Relaxed structures from a DFT study of these cases:
- tetrakis(dimethylamido)hafnium adsorbed on a full inhibitor layer of butanoic acid (bound by nPrCOOH + NH2* → C4H7O2* + NH3; 4.3 per nm²) on amorphous Si3N4 with 4.3 NH2 and 4.3 NH per nm²
- the reaction [C4H7O2]* + Hf(NMe2)4 → NMe2* + [C4H7O2]Hf(NMe2)3 (Hf(NMe2)4 = tetrakis(dimethylamido)hafnium) at a full inhibitor layer of butanoic acid (bound by nPrCOOH + NH2* → C4H7O2* + NH3; 4.3 per nm²) on amorphous Si3N4 with 4.3 NH2 and 4.3 NH per nm²
- the reaction N-H* + Hf(NMe2)4 → N-Hf(NMe2)3* + HNMe2 (Hf(NMe2)4 = tetrakis(dimethylamido)hafnium) at a full inhibitor layer of butanoic acid (bound by nPrCOOH + NH2* → C4H7O2* + NH3; 4.3 per nm²) on amorphous Si3N4 with 4.3 NH2 and 4.3 NH per nm²
- tetrakis(dimethylamido)hafnium adsorbed on a full inhibitor layer of butanoic acid (bound by nPrCOOH + NH2* → C4H7O2* + NH3; 4.3 per nm²), less one molecule per cell, on amorphous Si3N4 with 4.3 NH2 and 4.3 NH per nm²
- the reaction N-H* + Hf(NMe2)4 → N-Hf(NMe2)3* + HNMe2 (Hf(NMe2)4 = tetrakis(dimethylamido)hafnium) at a full inhibitor layer of butanoic acid (bound by nPrCOOH + NH2* → C4H7O2* + NH3; 4.3 per nm²), less one molecule per cell, on amorphous Si3N4 with 4.3 NH2 and 4.3 NH per nm²
- the reaction [C4H7O2]* + Hf(NMe2)4 → NMe2* + [C4H7O2]Hf(NMe2)3 (Hf(NMe2)4 = tetrakis(dimethylamido)hafnium) at a full inhibitor layer of butanoic acid (bound by nPrCOOH + NH2* → C4H7O2* + NH3; 4.3 per nm²), less one molecule per cell, on amorphous Si3N4 with 4.3 NH2 and 4.3 NH per nm²

They can include metastable forms and reference structures, such as a clean host or a free molecule. Learned potentials proposed many of the starting structures, and made any amorphous part.

A slab (C16H48N42O8Si31), relaxed in r2SCAN+rVV10 with the first 39 atoms held:
145
Lattice="10.7284 0 0 0.5929 10.8538 0 0 0 27.5" pbc="T T F"
H 2.188 4.547 6
H 5.754 2.33 6.18
H 10.494 4.261 6.169
H 3.997 7.335 6.398
H 6.981 8.052 6.417
H 3.483 2.948 6.589
H 6.258 10.457 6.727
H 5.228 4.859 6.786
Si 1.007 4.577 6.898
H 1.956 8.568 7.009
H 10.335 1.802 7.178
N 3.734 6.919 7.282
Si 5.192 1.868 7.478
N 3.711 2.662 7.536
N 8.811 6.255 7.483
H 2.967 10.382 7.474
N 5.474 0.144 7.553
H 8.732 0.884 7.605
H 11.187 8.916 7.608
N 0.959 6.191 7.706
Si 7.428 7.49 7.714
N 8.138 0.096 7.828
Si 4.791 5.75 7.882
Si 2.231 7.385 7.867
N 10.335 8.554 8.019
N 1.193 3.546 8.275
Si 10.277 6.88 8.401
N 3.258 10.443 8.433
Si 10.619 2.415 8.501
N 6.178 6.616 8.522
Si 6.697 0.455 8.707
N 6.376 2.136 8.839
Si 2.889 3.427 8.774
Si 9.291 9.658 8.783
Si 8.696 4.95 8.914
N 7.897 8.588 8.904
N 9.094 3.269 8.985
N 3.942 4.813 9.137
N 2.371 7.853 9.543
Si 2.262 0.797 9.614
N 0.542 1.142 9.561
Si 3.478 9.263 9.638
Si 7.493 3.033 9.834
N 9.803 5.957 9.785
N 7.27 4.741 9.884
N 3.084 2.265 9.993
N 4.975 8.645 10.033
Si 6.635 8.918 10.035
Si 6.417 6.197 10.214
N 7.104 10.531 10.34
N 9.646 10.526 10.309
Si 3.932 5.087 10.829
N 3.406 10.563 10.812
Si 10.524 0.27 10.896
Si 1.962 7.073 11.107
N 7.032 7.587 11.085
N 5.004 6.29 11.233
N 2.303 5.343 11.278
N 7.763 2.464 11.459
Si 10.034 5.752 11.451
Si 8.429 10.327 11.503
Si 3.665 2.452 11.613
N 4.658 3.794 11.641
Si 4.7 7.939 11.641
N 0.959 9.684 11.609
N 11.103 7.062 11.742
N 10.527 4.115 11.822
N 4.74 1.253 12.183
N 3.028 7.995 12.154
N 10.479 1.368 12.264
Si 9.416 2.778 12.299
Si 1.449 4.233 12.322
N 8.947 8.852 12.349
Si 4.367 10.704 12.261
Si 10.626 8.575 12.426
Si 6.44 1.721 12.484
N 8.712 6.006 12.499
Si 7.934 7.49 12.5
N 2.216 2.697 12.553
H 4.878 4.107 12.585
N 5.267 9.279 12.616
N 7.399 0.381 12.885
Si 2.124 9.363 12.85
Si 1.275 1.393 13.193
H 8.579 5.304 13.225
N 2.929 10.836 13.321
H 5.527 9.147 13.584
H 7.83 10.689 13.72
O 6.252 2.734 13.818
N 9.014 3.294 13.89
O 1.354 4.938 13.869
O 6.963 7.514 13.878
N 0.835 8.817 13.87
O 3.572 5.113 14.199
H 8.419 2.702 14.449
H 9.834 3.545 14.428
C 2.435 5.32 14.563
H 0.86 8.155 14.63
O 0.732 1.706 14.736
C 5.882 2.206 15.011
C 7.481 7.482 15.125
O 5.688 1.023 15.17
O 8.67 7.486 15.34
H 2.316 7.134 15.588
H 4.947 3.889 15.816
C 2.095 6.083 15.817
H 5.528 7.958 15.821
C 1.486 1.847 15.855
O 2.565 2.384 15.862
H 0.754 10.364 15.941
H 6.687 3.892 15.973
H 1.025 6.011 16.024
C 5.801 3.253 16.076
H 6.097 6.355 16.207
C 6.406 7.407 16.176
H 3.99 5.727 16.724
H 2.255 10.139 16.817
H 7.953 9.64 16.863
C 1.253 10.578 16.888
C 0.796 1.244 17.046
C 2.94 5.674 17.018
H 10.523 1.68 17.118
H 6.265 9.969 17.241
H 2.74 4.627 17.264
C 5.678 2.685 17.48
C 6.858 7.897 17.543
H 6.456 1.93 17.631
H 4.722 2.164 17.565
C 7.141 9.395 17.551
H 7.752 7.344 17.842
H 1.358 1.503 17.944
H 11.09 8.871 17.878
H 2.915 7.615 17.983
C 11.209 9.945 18.036
H 10.208 10.377 18.114
C 2.688 6.571 18.22
H 6.076 7.657 18.27
H 4.998 4.511 18.44
C 5.794 3.771 18.542
H 6.747 4.303 18.46
H 1.644 6.527 18.54
H 7.434 9.735 18.546
H 0.985 10.091 18.994
H 3.309 6.28 19.07
H 5.733 3.355 19.548

A slab (C16H48N42O8Si31), relaxed in r2SCAN+rVV10 with the first 39 atoms held:
145
Lattice="10.7284 0 0 0.5929 10.8538 0 0 0 27.5" pbc="T T F"
H 2.188 4.547 6
H 5.754 2.33 6.18
H 10.494 4.261 6.169
H 3.997 7.335 6.398
H 6.981 8.052 6.417
H 3.483 2.948 6.589
H 6.258 10.457 6.727
H 5.228 4.859 6.786
Si 1.007 4.577 6.898
H 1.956 8.568 7.009
H 10.335 1.802 7.178
N 3.734 6.919 7.282
Si 5.192 1.868 7.478
N 3.711 2.662 7.536
N 8.811 6.255 7.483
H 2.967 10.382 7.474
N 5.474 0.144 7.553
H 8.732 0.884 7.605
H 11.187 8.916 7.608
N 0.959 6.191 7.706
Si 7.428 7.49 7.714
N 8.138 0.096 7.828
Si 4.791 5.75 7.882
Si 2.231 7.385 7.867
N 10.335 8.554 8.019
N 1.193 3.546 8.275
Si 10.277 6.88 8.401
N 3.258 10.443 8.433
Si 10.619 2.415 8.501
N 6.178 6.616 8.522
Si 6.697 0.455 8.707
N 6.376 2.136 8.839
Si 2.889 3.427 8.774
Si 9.291 9.658 8.783
Si 8.696 4.95 8.914
N 7.897 8.588 8.904
N 9.094 3.269 8.985
N 3.942 4.813 9.137
N 2.371 7.853 9.543
Si 2.261 0.797 9.614
N 0.541 1.141 9.561
Si 3.478 9.263 9.637
Si 7.491 3.034 9.836
N 9.804 5.958 9.785
N 7.269 4.741 9.882
N 3.085 2.265 9.993
N 4.975 8.646 10.032
Si 6.635 8.918 10.035
Si 6.419 6.198 10.214
N 7.106 10.529 10.34
N 9.646 10.522 10.31
Si 3.931 5.089 10.829
N 3.407 10.563 10.811
Si 10.522 0.269 10.897
Si 1.96 7.074 11.108
N 7.036 7.588 11.082
N 5.005 6.291 11.233
N 2.303 5.344 11.279
Si 10.033 5.752 11.45
N 7.757 2.471 11.465
Si 8.431 10.321 11.504
Si 3.663 2.453 11.613
N 4.653 3.798 11.65
Si 4.698 7.94 11.64
N 0.955 9.687 11.621
N 11.103 7.062 11.747
N 10.526 4.113 11.814
N 4.741 1.254 12.176
N 3.028 7.996 12.152
N 10.474 1.372 12.261
Si 9.412 2.783 12.299
Si 1.446 4.232 12.318
Si 4.368 10.704 12.26
Si 10.629 8.573 12.438
N 8.95 8.848 12.357
Si 6.439 1.715 12.487
N 8.704 5.999 12.489
Si 7.934 7.486 12.499
N 2.213 2.696 12.554
H 4.871 4.112 12.594
N 5.268 9.279 12.614
N 7.401 0.377 12.881
Si 2.128 9.363 12.853
Si 1.267 1.39 13.186
H 8.599 5.311 13.233
N 2.931 10.837 13.318
H 5.533 9.147 13.58
H 7.836 10.685 13.716
O 6.244 2.7 13.849
N 9.013 3.302 13.888
O 1.333 4.936 13.86
O 6.963 7.518 13.878
N 0.847 8.811 13.882
O 3.54 5.163 14.245
H 8.374 2.75 14.438
H 9.829 3.531 14.442
C 2.388 5.347 14.576
H 0.896 8.125 14.62
O 0.753 1.685 14.741
C 5.833 2.127 15.007
O 5.636 0.936 15.109
C 7.482 7.385 15.118
O 8.668 7.277 15.323
H 2.389 7.099 15.737
C 1.584 1.616 15.815
C 1.994 6.08 15.834
O 2.594 2.266 15.9
H 4.781 3.692 15.897
H 0.906 6.139 15.906
H 5.673 6.638 15.908
C 5.687 3.117 16.12
H 6.518 3.829 16.06
H 5.881 8.363 16.071
C 6.411 7.406 16.171
H 1.392 10.596 16.345
C 1.062 0.674 16.858
H 3.685 5.42 16.962
C 2.599 5.448 17.085
H 0.105 1.081 17.211
H 2.274 4.407 17.161
H 4.754 1.76 17.472
C 5.6 2.448 17.483
H 2.945 0.002 17.615
H 6.496 1.838 17.639
C 6.944 7.232 17.583
H 7.439 6.26 17.661
H 7.72 7.98 17.763
C 2.022 0.437 18.01
C 2.229 6.219 18.343
H 2.599 7.246 18.295
H 2.307 1.398 18.449
H 4.513 4.004 18.527
H 1.145 6.261 18.474
H 5.07 6.595 18.472
C 5.449 3.451 18.617
H 6.265 4.179 18.62
C 5.841 7.352 18.625
H 5.358 8.332 18.573
H 1.694 9.429 18.634
C 2.01 10.38 19.069
H 2.656 5.753 19.233
H 1.13 10.84 19.525
H 5.448 2.953 19.588
H 6.233 7.227 19.636
H 2.723 10.162 19.865

A slab (C24H72HfN46O8Si31), relaxed in r2SCAN+rVV10 with the first 39 atoms held:
182
Lattice="10.7284 0 0 0.5929 10.8538 0 0 0 30" pbc="T T F"
H 2.188 4.547 6
H 5.754 2.33 6.18
H 10.494 4.261 6.169
H 3.997 7.335 6.398
H 6.981 8.052 6.417
H 3.483 2.948 6.589
H 6.258 10.457 6.727
H 5.228 4.859 6.786
Si 1.007 4.577 6.898
H 1.956 8.568 7.009
H 10.335 1.802 7.178
N 3.734 6.919 7.282
Si 5.192 1.868 7.478
N 3.711 2.662 7.536
N 8.811 6.255 7.483
H 2.967 10.382 7.474
N 5.474 0.144 7.553
H 8.732 0.884 7.606
H 11.187 8.916 7.608
N 0.959 6.191 7.706
Si 7.428 7.49 7.714
N 8.138 0.096 7.828
Si 4.791 5.75 7.882
Si 2.231 7.385 7.867
N 10.335 8.554 8.019
N 1.193 3.546 8.275
Si 10.277 6.88 8.401
N 3.258 10.443 8.433
Si 10.619 2.415 8.501
N 6.178 6.616 8.522
Si 6.697 0.455 8.707
N 6.376 2.136 8.839
Si 2.889 3.427 8.774
Si 9.291 9.658 8.783
Si 8.696 4.95 8.914
N 7.897 8.588 8.904
N 9.094 3.269 8.985
N 3.942 4.813 9.137
N 2.371 7.853 9.543
Si 2.256 0.797 9.605
N 0.542 1.148 9.556
Si 3.473 9.258 9.631
Si 7.493 3.04 9.842
N 9.804 5.942 9.803
N 7.266 4.742 9.879
N 3.056 2.272 10.004
N 4.975 8.655 10.018
Si 6.635 8.92 10.032
Si 6.421 6.2 10.22
N 7.104 10.533 10.333
N 9.642 10.571 10.293
Si 3.932 5.079 10.82
N 3.395 10.56 10.797
Si 10.524 0.286 10.885
Si 1.962 7.057 11.095
N 6.981 7.607 11.115
N 4.998 6.279 11.223
N 2.3 5.326 11.256
N 7.763 2.507 11.499
Si 9.952 5.79 11.52
Si 8.435 10.331 11.483
Si 3.652 2.464 11.61
N 4.674 3.782 11.614
Si 4.732 7.935 11.62
N 0.957 9.696 11.58
N 11.113 7.058 11.735
N 10.512 4.147 11.966
N 4.733 1.251 12.125
N 3.042 7.98 12.139
Si 4.366 10.704 12.225
N 10.5 1.381 12.267
Si 9.443 2.779 12.349
N 8.96 8.864 12.282
Si 1.462 4.278 12.364
Si 10.629 8.575 12.382
Si 6.422 1.704 12.463
Si 7.96 7.484 12.504
N 2.227 2.728 12.619
H 4.894 4.11 12.552
N 8.703 6.024 12.602
N 5.255 9.291 12.605
Si 2.135 9.358 12.796
N 7.396 0.378 12.871
Si 1.292 1.381 13.201
N 2.937 10.826 13.286
H 5.334 9.16 13.602
H 7.787 10.633 13.662
N 0.853 8.808 13.837
O 6.133 2.646 13.868
O 1.555 5.138 13.862
O 6.984 7.667 13.906
O 3.804 5.138 13.975
N 8.972 2.798 14.092
H 8.04 3.215 14.1
H 8.781 1.799 14.216
H 9.173 5.412 14.291
H 7.073 5.256 14.411
C 2.729 5.521 14.383
H 0.956 8.064 14.511
O 0.779 1.576 14.775
O 5.341 0.798 14.865
C 5.475 2.001 14.867
C 7.188 8.467 14.956
H 2.914 7.457 15.172
O 8.238 9.037 15.159
N 8.991 5.313 15.319
H 9.697 7.317 15.264
H 8.138 0.661 15.411
C 7.523 5.181 15.4
H 5.137 8.108 15.438
H 3.844 2.953 15.647
C 2.651 6.465 15.558
H 11.173 10.274 15.66
C 1.353 0.886 15.817
H 5.307 3.891 15.847
H 7.232 4.199 15.81
H 5.756 9.712 15.844
C 4.902 2.885 15.924
H 0.774 4.394 15.872
H 1.633 6.534 15.941
C 5.991 8.643 15.861
C 9.549 6.505 15.977
H 7.088 5.926 16.06
O 2.488 1.081 16.159
H 2.148 3.404 16.258
H 4.647 6.305 16.328
C 7.944 0.589 16.478
H 10.502 6.262 16.45
C 0.999 10.782 16.455
H 6.88 0.371 16.6
Hf 9.386 3.408 16.551
C 1.293 3.909 16.721
H 3.632 4.97 16.74
C 3.639 6.052 16.654
H 8.884 6.849 16.766
H 2.323 9.146 16.789
H 9.081 10.564 16.829
H 10.409 0.544 16.994
N 8.35 1.77 17.203
H 4.617 1.27 17.285
C 5.038 2.275 17.316
C 6.176 8.198 17.323
N 0.408 3.008 17.393
H 1.656 4.703 17.384
H 6.291 7.112 17.358
H 10.708 8.416 17.394
C 1.66 9.783 17.383
H 6.101 2.182 17.532
H 8.263 8.732 17.669
H 5.228 8.403 17.821
H 6.763 4.211 17.943
C 3.336 6.651 18.017
H 3.297 7.739 17.992
C 7.286 8.841 18.137
C 0.616 8.945 18.108
H 2.301 10.303 18.101
H 3.305 3.197 18.24
N 8.821 4.546 18.167
H 7.108 9.907 18.276
H 1.735 1.748 18.437
C 4.37 3.078 18.421
H 2.37 6.304 18.394
H 4.798 4.076 18.526
C 8.22 1.498 18.628
C 0.891 2.423 18.615
C 7.458 4.717 18.61
H 7.169 5.779 18.669
H 4.095 6.36 18.746
H 10.69 9.58 18.711
H 10.75 5.162 18.752
H 1.066 8.207 18.773
H 8.819 0.619 18.91
H 7.182 1.261 18.905
H 10.821 1.857 19.095
C 9.71 5.248 19.067
H 9.466 6.323 19.116
H 7.326 8.378 19.127
H 8.549 2.347 19.226
H 1.229 3.197 19.321
H 4.485 2.572 19.383
H 7.304 4.295 19.617
H 9.637 4.859 20.095

A slab (C22H65HfN45O8Si31), relaxed in r2SCAN+rVV10 with the first 39 atoms held:
172
Lattice="10.7284 0 0 0.5929 10.8538 0 0 0 30" pbc="T T F"
H 2.188 4.547 6
H 5.754 2.33 6.18
H 10.494 4.261 6.169
H 3.997 7.335 6.398
H 6.981 8.052 6.417
H 3.483 2.948 6.589
H 6.258 10.457 6.727
H 5.228 4.859 6.786
Si 1.007 4.577 6.898
H 1.956 8.568 7.009
H 10.335 1.802 7.178
N 3.734 6.919 7.282
Si 5.192 1.868 7.478
N 3.711 2.662 7.536
N 8.811 6.255 7.483
H 2.967 10.382 7.474
N 5.474 0.144 7.553
H 8.732 0.884 7.606
H 11.187 8.916 7.608
N 0.959 6.191 7.706
Si 7.428 7.49 7.714
N 8.138 0.096 7.828
Si 4.791 5.75 7.882
Si 2.231 7.385 7.867
N 10.335 8.554 8.019
N 1.193 3.546 8.275
Si 10.277 6.88 8.401
N 3.258 10.443 8.433
Si 10.619 2.415 8.501
N 6.178 6.616 8.522
Si 6.697 0.455 8.707
N 6.376 2.136 8.839
Si 2.889 3.427 8.774
Si 9.291 9.658 8.783
Si 8.696 4.95 8.914
N 7.897 8.588 8.904
N 9.094 3.269 8.985
N 3.942 4.813 9.137
N 2.371 7.853 9.543
Si 2.266 0.797 9.612
N 0.547 1.158 9.581
Si 3.474 9.258 9.636
Si 7.49 3.038 9.829
N 9.804 5.956 9.788
N 7.265 4.739 9.874
N 3.095 2.26 9.99
N 4.972 8.646 10.012
Si 6.631 8.92 10.031
Si 6.418 6.196 10.22
N 7.097 10.535 10.337
N 9.638 10.562 10.298
Si 3.937 5.073 10.821
N 3.414 10.566 10.811
Si 10.518 0.27 10.891
Si 1.967 7.061 11.103
N 6.962 7.609 11.122
N 4.997 6.273 11.227
N 2.31 5.328 11.266
N 7.769 2.475 11.465
Si 9.961 5.781 11.49
Si 8.426 10.319 11.489
Si 3.671 2.45 11.608
N 4.684 3.774 11.61
Si 4.748 7.931 11.624
N 0.964 9.684 11.576
N 10.525 4.11 11.799
N 0.39 7.052 11.75
N 3.048 7.987 12.144
N 4.74 1.263 12.22
N 10.457 1.36 12.303
Si 9.433 2.794 12.26
Si 1.437 4.229 12.284
N 8.951 8.844 12.273
Si 4.368 10.708 12.254
Si 10.621 8.572 12.393
Si 6.446 1.716 12.487
N 2.201 2.686 12.531
H 4.921 4.094 12.546
Si 7.975 7.433 12.488
N 8.699 5.969 12.55
N 5.25 9.297 12.606
Si 2.129 9.353 12.811
N 7.403 0.376 12.882
Si 1.275 1.384 13.159
N 2.918 10.838 13.308
H 5.597 9.177 13.543
H 7.867 10.674 13.715
O 6.308 2.744 13.835
H 8.936 4.3 13.798
O 1.425 4.941 13.849
N 0.825 8.863 13.846
N 9.083 3.278 13.937
O 6.996 7.65 13.881
O 3.671 4.931 14.027
H 8.146 2.957 14.187
C 2.589 5.322 14.403
H 0.818 8.22 14.622
O 0.872 1.689 14.816
H 9.666 5.75 14.832
H 2.537 7.293 15.04
C 7.452 8.251 14.983
H 9.385 0.271 15.086
C 5.954 2.302 15.07
O 8.624 8.508 15.156
O 5.728 1.137 15.301
C 2.449 6.31 15.518
O 2.947 2.12 15.643
H 5.578 4.313 15.593
H 5.399 8.315 15.579
C 1.998 1.412 15.715
H 8.175 6.036 15.721
C 9.25 5.835 15.835
H 8.418 10.774 15.831
H 2.388 10.196 15.873
C 8.856 0.208 16.044
Hf 10.098 2.838 16.042
H 1.447 6.255 15.953
C 6.372 8.616 15.974
C 5.978 3.418 16.077
H 4.509 6.369 16.097
H 6.374 9.71 16.053
H 7.044 3.625 16.267
H 9.693 6.726 16.296
C 1.791 0.197 16.56
C 3.543 6.157 16.562
H 9.902 10.243 16.617
N 9.481 4.671 16.655
N 8.878 1.463 16.779
H 1.748 4.272 16.779
H 3.593 5.12 16.887
H 0.784 0.231 16.979
H 4.184 3.141 17.176
H 4.342 10.462 17.206
H 6.628 6.914 17.272
C 5.251 3.102 17.376
C 6.579 8.004 17.366
H 3.393 8.116 17.42
C 2.862 0.07 17.647
H 8.716 8.323 17.595
H 5.449 2.068 17.661
N 0.626 2.77 17.684
C 3.292 7.078 17.735
H 7.105 1.053 17.815
C 1.56 3.861 17.77
H 3.181 1.072 17.943
H 5.68 8.22 17.946
C 8.138 1.361 18.011
C 9.226 5.007 18.041
H 2.279 6.948 18.127
C 7.789 8.517 18.131
H 2.53 3.533 18.172
H 5.507 5.088 18.222
H 8.19 5.347 18.18
H 7.714 9.595 18.285
H 1.199 4.68 18.411
H 9.871 5.832 18.379
H 8.125 2.313 18.542
C 5.609 4.041 18.517
H 3.989 6.907 18.557
H 2.292 9.352 18.626
H 8.58 0.604 18.677
H 9.391 4.154 18.7
H 6.639 3.897 18.847
H 10.711 1.153 18.86
C 2.99 10.148 18.881
C 0.494 2.111 18.958
H 7.848 8.039 19.112
H 1.476 1.934 19.417
H 4.959 3.876 19.38
H 3.834 9.691 19.401
H 2.483 10.798 19.59
H 10.651 2.717 19.682

A slab (C24H72HfN46O8Si31), relaxed in r2SCAN+rVV10 with the first 39 atoms held:
182
Lattice="10.7284 0 0 0.5929 10.8538 0 0 0 30" pbc="T T F"
H 2.188 4.547 6
H 5.754 2.33 6.18
H 10.494 4.261 6.169
H 3.997 7.335 6.398
H 6.981 8.052 6.418
H 3.483 2.948 6.589
H 6.258 10.457 6.727
H 5.228 4.859 6.786
Si 1.007 4.577 6.898
H 1.956 8.568 7.009
H 10.335 1.802 7.178
N 3.734 6.919 7.282
Si 5.192 1.868 7.478
N 3.711 2.662 7.536
N 8.811 6.255 7.483
H 2.967 10.382 7.474
N 5.474 0.144 7.553
H 8.732 0.884 7.606
H 11.187 8.916 7.608
N 0.959 6.191 7.706
Si 7.428 7.49 7.714
N 8.138 0.096 7.828
Si 4.791 5.75 7.882
Si 2.231 7.385 7.867
N 10.335 8.554 8.019
N 1.193 3.546 8.275
Si 10.277 6.88 8.401
N 3.258 10.443 8.433
Si 10.619 2.415 8.501
N 6.178 6.616 8.522
Si 6.697 0.455 8.707
N 6.376 2.136 8.839
Si 2.889 3.427 8.774
Si 9.291 9.658 8.783
Si 8.696 4.95 8.914
N 7.897 8.588 8.904
N 9.094 3.269 8.985
N 3.942 4.813 9.137
N 2.371 7.853 9.543
Si 2.263 0.794 9.614
N 0.542 1.149 9.571
Si 3.486 9.257 9.629
Si 7.49 3.037 9.837
N 9.802 5.959 9.782
N 7.271 4.743 9.884
N 3.083 2.265 9.995
N 4.982 8.633 10.008
Si 6.641 8.916 10.043
Si 6.428 6.206 10.219
N 7.104 10.531 10.343
N 9.642 10.536 10.313
Si 3.932 5.088 10.826
N 3.426 10.557 10.8
Si 10.52 0.279 10.903
Si 1.964 7.073 11.104
N 7.028 7.595 11.112
N 5.006 6.287 11.228
N 2.307 5.345 11.284
Si 10.023 5.759 11.448
N 7.751 2.482 11.475
Si 8.429 10.327 11.508
Si 3.657 2.457 11.613
Si 4.716 7.941 11.624
N 0.961 9.687 11.595
N 4.653 3.798 11.652
N 11.105 7.065 11.737
N 10.523 4.115 11.807
N 3.038 7.996 12.142
N 4.738 1.264 12.186
Si 4.375 10.706 12.248
N 10.472 1.372 12.29
Si 9.41 2.796 12.309
Si 1.437 4.241 12.322
Si 10.632 8.579 12.415
N 8.956 8.861 12.366
Si 6.437 1.729 12.493
N 8.7 6.011 12.489
N 2.215 2.707 12.565
H 4.84 4.109 12.604
Si 7.916 7.507 12.572
N 5.257 9.284 12.599
Si 2.134 9.364 12.825
N 7.391 0.386 12.886
Si 1.278 1.393 13.197
H 8.608 5.316 13.231
N 2.926 10.843 13.279
H 5.731 9.174 13.484
H 6.001 5.825 13.661
H 7.795 10.699 13.717
O 6.216 2.699 13.882
N 8.993 3.34 13.88
O 1.298 4.973 13.851
N 0.849 8.831 13.862
N 7.085 7.587 14.069
O 3.496 5.009 14.291
H 8.287 2.862 14.415
H 9.795 3.539 14.468
C 6.156 6.545 14.465
C 2.361 5.326 14.586
H 0.899 8.191 14.641
H 5.173 6.953 14.734
O 0.853 1.8 14.751
H 8.257 9.105 14.912
C 5.717 2.111 14.991
O 5.584 0.906 15.077
C 7.413 8.464 15.168
H 6.539 6.001 15.341
H 10.064 10.607 15.281
H 6.57 9.096 15.486
H 3.312 0.81 15.576
H 2.445 7.135 15.656
H 2.601 10.549 15.726
C 2.014 6.137 15.803
H 5.757 4.047 15.896
H 0.931 6.244 15.883
C 1.473 1.739 15.958
H 4.236 3.201 15.966
H 7.703 7.865 16.046
H 9.432 2.069 16.117
C 5.32 3.064 16.081
H 9.251 5.976 16.102
C 2.424 0.596 16.181
C 10.182 10.812 16.353
H 7.921 1.262 16.538
H 11.258 10.761 16.521
H 8.26 4.604 16.631
C 8.992 1.298 16.75
O 1.224 2.584 16.782
C 9.095 5.267 16.921
H 9.992 4.63 16.997
H 3.682 5.571 17.033
H 2.31 4.476 17.126
C 2.591 5.529 17.082
C 9.588 9.675 17.106
O 10.144 8.53 17.156
H 5.381 1.47 17.514
C 5.637 2.53 17.478
C 2.832 0.35 17.626
H 6.715 2.586 17.643
H 4.358 10.634 17.591
O 8.494 9.835 17.745
H 4.937 7.714 17.779
H 5.97 6.28 17.942
H 2.094 9.517 17.933
H 3.061 1.298 18.113
C 9.228 1.662 18.21
N 8.816 5.963 18.153
C 2.074 6.239 18.323
H 2.366 7.292 18.333
H 10.289 1.829 18.398
H 0.982 6.196 18.367
C 2.401 10.432 18.447
H 8.715 2.587 18.46
H 3.837 3.251 18.46
C 5.554 7.131 18.485
H 0.91 0.169 18.635
C 4.921 3.287 18.587
H 5.212 4.338 18.609
Hf 8.616 7.902 18.718
H 8.86 0.888 18.886
N 6.618 7.922 19.047
H 7.746 4.39 19.088
H 5.529 9.747 19.064
H 2.466 5.775 19.231
C 8.602 5.058 19.267
H 4.873 6.748 19.26
H 2.816 10.147 19.417
H 9.484 4.433 19.466
H 5.162 2.857 19.562
H 0.55 8.466 19.596
C 6.117 9.1 19.731
H 6.941 9.703 20.127
H 8.382 5.617 20.184
N 9.42 8.196 20.554
C 10.854 8.414 20.605
H 5.474 8.827 20.581
H 0.648 7.604 21.136
H 11.102 9.36 21.108
H 7.759 7.917 21.796
C 8.835 8.087 21.869
H 9.271 7.251 22.438
H 8.996 9 22.461
